Relaxed crystal structures

Zn2GaPN4 (I-4), relaxed in HSEsol:
{"group": "I-4", "cell": {"a": 4.441, "c": 8.427}, "sites": [["Zn", "2a", 0, 0, 0], ["Zn", "2c", 0, 0.5, 0.25], ["Ga", "2b", 0, 0, 0.5], ["P", "2d", 0, 0.5, 0.75], ["N", "8g", 0.2048, 0.7219, 0.6363]]}

Zn2GaVN4 (I-4), relaxed in r2SCAN:
{"group": "I-4", "cell": {"a": 4.542, "c": 8.836}, "sites": [["Zn", "2a", 0, 0, 0], ["Zn", "2c", 0, 0.5, 0.25], ["Ga", "2b", 0, 0, 0.5], ["V", "2d", 0, 0.5, 0.75], ["N", "8g", 0.2208, 0.7381, 0.6302]]}
